Relaxed surfaces of TbNi2As2 (Pnma)

Miller indices refer to the conventional cell with roughly a = 8.7 Å, b = 3.9 Å, c = 9.8 Å. A slab's termination, or an adsorbate's site, needn't be the most stable one. Unless it was free, the lattice is the bulk crystal's, which may come from another functional.

A (101) slab (16 As, 16 Ni and 8 Tb atoms), relaxed in RPBE with the first 30 atoms held:
40
Lattice="3.9831 0 0 0 13.3634 0 0 0 28.8119" pbc="T T F"
Tb 0.996 10.171 6.884
As 2.987 8.127 6.993
Ni 0.996 7.269 7.793
As 0.996 4.917 7.883
As 2.987 12.092 8.058
Ni 2.987 3.785 8.445
Tb 0.996 1.03 8.863
Ni 2.987 9.644 9.021
Ni 0.996 11.311 9.339
Tb 2.987 6.441 9.754
Ni 0.996 3.839 10.028
As 0.996 8.957 10.127
As 2.987 2.638 10.535
As 0.996 12.807 11.103
Ni 2.987 0.588 11.585
As 0.996 5.339 11.803
Ni 0.996 7.677 12.043
Tb 2.987 10.644 11.961
Ni 2.987 5.686 12.995
Tb 0.996 2.719 13.077
As 2.987 8.024 13.235
Ni 0.996 12.775 13.453
As 2.987 0.556 13.935
As 0.996 10.725 14.503
As 2.987 4.407 14.911
Ni 2.987 9.525 15.011
Tb 0.996 6.922 15.284
Ni 2.987 2.147 15.631
Ni 0.996 3.764 16.044
Tb 2.987 12.352 16.391
As 0.996 1.433 16.743
Ni 0.996 9.721 16.705
As 2.987 8.406 17.082
Ni 2.987 6.077 17.236
As 0.996 5.25 18.046
Tb 2.987 3.163 18.304
As 0.996 11.197 18.538
Ni 0.996 0.332 18.825
Ni 2.987 12.091 19.234
As 2.987 0.852 19.995

A (101) slab (16 As, 16 Ni and 8 Tb atoms), relaxed in RPBE with the first 30 atoms held:
40
Lattice="3.9831 0 0 0 13.3634 0 0 0 28.8119" pbc="T T F"
As 2.987 0.868 6.307
Ni 2.987 12.114 7.089
Ni 0.996 0.361 7.489
As 0.996 11.226 7.796
Tb 2.987 3.188 7.992
As 0.996 5.267 8.272
Ni 2.987 6.107 9.06
As 2.987 8.428 9.229
As 0.996 1.504 9.548
Ni 0.996 9.749 9.647
Tb 2.987 12.352 9.921
Ni 0.996 3.764 10.267
Ni 2.987 2.147 10.681
Tb 0.996 6.922 11.028
Ni 2.987 9.525 11.301
As 2.987 4.407 11.401
As 0.996 10.725 11.809
As 2.987 0.556 12.377
Ni 0.996 12.775 12.859
As 2.987 8.024 13.077
Tb 0.996 2.719 13.235
Ni 2.987 5.686 13.316
Ni 0.996 7.677 14.269
Tb 2.987 10.644 14.351
As 0.996 5.339 14.509
Ni 2.987 0.588 14.727
As 0.996 12.807 15.209
As 2.987 2.638 15.777
As 0.996 8.957 16.185
Ni 0.996 3.839 16.284
Tb 2.987 6.546 16.502
Ni 0.996 11.32 16.981
Ni 2.987 9.655 17.306
Tb 0.996 1.036 17.436
Ni 2.987 3.879 17.839
As 2.987 12.124 18.254
As 0.996 5.032 18.366
Ni 0.996 7.402 18.441
As 2.987 8.176 19.35
Tb 0.996 10.231 19.453

A (101) slab with C added as an adsorbate (32 As, 1 C, 32 Ni and 16 Tb atoms), relaxed in RPBE with the first 60 atoms held:
81
Lattice="7.9661 0 0 0 13.3634 0 0 0 28.8119" pbc="T T F"
As 2.987 0.868 6.307
As 6.97 0.868 6.307
Ni 2.987 12.114 7.089
Ni 6.97 12.114 7.089
Ni 0.996 0.361 7.489
Ni 4.979 0.361 7.489
As 0.996 11.226 7.796
As 4.979 11.226 7.796
Tb 2.987 3.188 7.992
Tb 6.97 3.188 7.992
As 0.996 5.267 8.272
As 4.979 5.267 8.272
Ni 2.987 6.107 9.06
Ni 6.97 6.107 9.06
As 2.987 8.428 9.229
As 6.97 8.428 9.229
As 0.996 1.504 9.548
As 4.979 1.504 9.548
Ni 0.996 9.749 9.647
Ni 4.979 9.749 9.647
Tb 2.987 12.352 9.921
Tb 6.97 12.352 9.921
Ni 0.996 3.764 10.267
Ni 4.979 3.764 10.267
Ni 2.987 2.147 10.681
Ni 6.97 2.147 10.681
Tb 0.996 6.922 11.028
Tb 4.979 6.922 11.028
Ni 2.987 9.525 11.301
Ni 6.97 9.525 11.301
As 2.987 4.407 11.401
As 6.97 4.407 11.401
As 0.996 10.725 11.809
As 4.979 10.725 11.809
As 2.987 0.556 12.377
As 6.97 0.556 12.377
Ni 0.996 12.775 12.859
Ni 4.979 12.775 12.859
As 2.987 8.024 13.077
As 6.97 8.024 13.077
Tb 0.996 2.719 13.235
Tb 4.979 2.719 13.235
Ni 2.987 5.686 13.316
Ni 6.97 5.686 13.316
Ni 0.996 7.677 14.269
Ni 4.979 7.677 14.269
Tb 2.987 10.644 14.351
Tb 6.97 10.644 14.351
As 0.996 5.339 14.509
As 4.979 5.339 14.509
Ni 2.987 0.588 14.727
Ni 6.97 0.588 14.727
As 0.996 12.807 15.209
As 4.979 12.807 15.209
As 2.987 2.638 15.777
As 6.97 2.638 15.777
As 0.996 8.957 16.185
As 4.979 8.957 16.185
Ni 0.996 3.839 16.284
Ni 4.979 3.839 16.284
Tb 3.082 6.472 16.554
Tb 6.875 6.472 16.554
Ni 0.996 11.279 16.97
Ni 4.979 11.273 16.961
Ni 2.961 9.575 17.349
Ni 6.996 9.575 17.349
Tb 0.996 1.009 17.505
Tb 4.979 1.053 17.481
Ni 2.867 3.618 17.946
Ni 7.091 3.618 17.946
As 2.994 12.041 18.25
As 6.964 12.041 18.25
C 0.996 3.285 18.264
Ni 0.996 7.682 18.293
As 0.996 5.268 18.418
As 4.979 4.631 18.531
Ni 4.979 6.93 18.916
As 3.034 8.108 19.374
As 6.923 8.108 19.374
Tb 4.979 10.164 19.445
Tb 0.996 10.207 19.499

A (101) slab with C added as an adsorbate (32 As, 1 C, 32 Ni and 16 Tb atoms), relaxed in RPBE with the first 60 atoms held:
81
Lattice="7.9661 0 0 0 13.3634 0 0 0 28.8119" pbc="T T F"
As 2.987 0.868 6.307
As 6.97 0.868 6.307
Ni 2.987 12.114 7.089
Ni 6.97 12.114 7.089
Ni 0.996 0.361 7.489
Ni 4.979 0.361 7.489
As 0.996 11.226 7.796
As 4.979 11.226 7.796
Tb 2.987 3.188 7.992
Tb 6.97 3.188 7.992
As 0.996 5.267 8.272
As 4.979 5.267 8.272
Ni 2.987 6.107 9.06
Ni 6.97 6.107 9.06
As 2.987 8.428 9.229
As 6.97 8.428 9.229
As 0.996 1.504 9.548
As 4.979 1.504 9.548
Ni 0.996 9.749 9.647
Ni 4.979 9.749 9.647
Tb 2.987 12.352 9.921
Tb 6.97 12.352 9.921
Ni 0.996 3.764 10.267
Ni 4.979 3.764 10.267
Ni 2.987 2.147 10.681
Ni 6.97 2.147 10.681
Tb 0.996 6.922 11.028
Tb 4.979 6.922 11.028
Ni 2.987 9.525 11.301
Ni 6.97 9.525 11.301
As 2.987 4.407 11.401
As 6.97 4.407 11.401
As 0.996 10.725 11.809
As 4.979 10.725 11.809
As 2.987 0.556 12.377
As 6.97 0.556 12.377
Ni 0.996 12.775 12.859
Ni 4.979 12.775 12.859
As 2.987 8.024 13.077
As 6.97 8.024 13.077
Tb 0.996 2.719 13.235
Tb 4.979 2.719 13.235
Ni 2.987 5.686 13.316
Ni 6.97 5.686 13.316
Ni 0.996 7.677 14.269
Ni 4.979 7.677 14.269
Tb 2.987 10.644 14.351
Tb 6.97 10.644 14.351
As 0.996 5.339 14.509
As 4.979 5.339 14.509
Ni 2.987 0.588 14.727
Ni 6.97 0.588 14.727
As 0.996 12.807 15.209
As 4.979 12.807 15.209
As 2.987 2.638 15.777
As 6.97 2.638 15.777
As 0.996 8.957 16.185
As 4.979 8.957 16.185
Ni 0.996 3.839 16.284
Ni 4.979 3.839 16.284
Tb 2.987 6.425 16.419
Tb 6.97 6.568 16.622
Ni 1.091 11.263 16.97
Ni 4.883 11.263 16.97
Ni 6.97 9.718 17.263
Tb 1.01 1.036 17.437
Tb 4.965 1.036 17.437
Ni 2.987 9.375 17.516
Ni 6.97 3.875 17.842
Ni 2.987 3.787 17.868
As 6.97 12.09 18.189
As 2.987 12.152 18.31
As 1.015 4.924 18.433
As 4.959 4.924 18.433
C 2.987 7.662 18.449
Ni 1.163 7.352 18.647
Ni 4.811 7.352 18.647
As 6.97 8.169 19.285
Tb 0.93 10.289 19.486
Tb 5.045 10.289 19.486
As 2.987 8.309 20.287

A (101) slab (32 As, 32 Ni and 16 Tb atoms), relaxed in RPBE with the first 60 atoms held:
80
Lattice="7.9661 0 0 0 13.3634 0 0 0 28.8119" pbc="T T F"
As 2.987 0.868 6.307
As 6.97 0.868 6.307
Ni 2.987 12.114 7.089
Ni 6.97 12.114 7.089
Ni 0.996 0.361 7.489
Ni 4.979 0.361 7.489
As 0.996 11.226 7.796
As 4.979 11.226 7.796
Tb 2.987 3.188 7.992
Tb 6.97 3.188 7.992
As 0.996 5.267 8.272
As 4.979 5.267 8.272
Ni 2.987 6.107 9.06
Ni 6.97 6.107 9.06
As 2.987 8.428 9.229
As 6.97 8.428 9.229
As 0.996 1.504 9.548
As 4.979 1.504 9.548
Ni 0.996 9.749 9.647
Ni 4.979 9.749 9.647
Tb 2.987 12.352 9.921
Tb 6.97 12.352 9.921
Ni 0.996 3.764 10.267
Ni 4.979 3.764 10.267
Ni 2.987 2.147 10.681
Ni 6.97 2.147 10.681
Tb 0.996 6.922 11.028
Tb 4.979 6.922 11.028
Ni 2.987 9.525 11.301
Ni 6.97 9.525 11.301
As 2.987 4.407 11.401
As 6.97 4.407 11.401
As 0.996 10.725 11.809
As 4.979 10.725 11.809
As 2.987 0.556 12.377
As 6.97 0.556 12.377
Ni 0.996 12.775 12.859
Ni 4.979 12.775 12.859
As 2.987 8.024 13.077
As 6.97 8.024 13.077
Tb 0.996 2.719 13.235
Tb 4.979 2.719 13.235
Ni 2.987 5.686 13.316
Ni 6.97 5.686 13.316
Ni 0.996 7.677 14.269
Ni 4.979 7.677 14.269
Tb 2.987 10.644 14.351
Tb 6.97 10.644 14.351
As 0.996 5.339 14.509
As 4.979 5.339 14.509
Ni 2.987 0.588 14.727
Ni 6.97 0.588 14.727
As 0.996 12.807 15.209
As 4.979 12.807 15.209
As 2.987 2.638 15.777
As 6.97 2.638 15.777
As 0.996 8.957 16.185
As 4.979 8.957 16.185
Ni 0.996 3.839 16.284
Ni 4.979 3.839 16.284
Tb 3.031 6.527 16.53
Tb 6.927 6.527 16.53
Ni 0.996 11.323 16.984
Ni 4.979 11.296 16.969
Ni 2.968 9.635 17.322
Ni 6.99 9.635 17.322
Tb 0.996 1.037 17.437
Tb 4.979 1.039 17.446
Ni 2.961 3.844 17.848
Ni 6.996 3.844 17.848
Ni 0.996 7.535 18.307
As 2.993 12.104 18.252
As 6.965 12.104 18.252
As 4.979 4.879 18.441
As 0.996 5.068 18.351
Ni 4.979 7.184 18.694
As 2.992 8.15 19.356
As 6.965 8.15 19.356
Tb 4.979 10.199 19.444
Tb 0.996 10.226 19.467
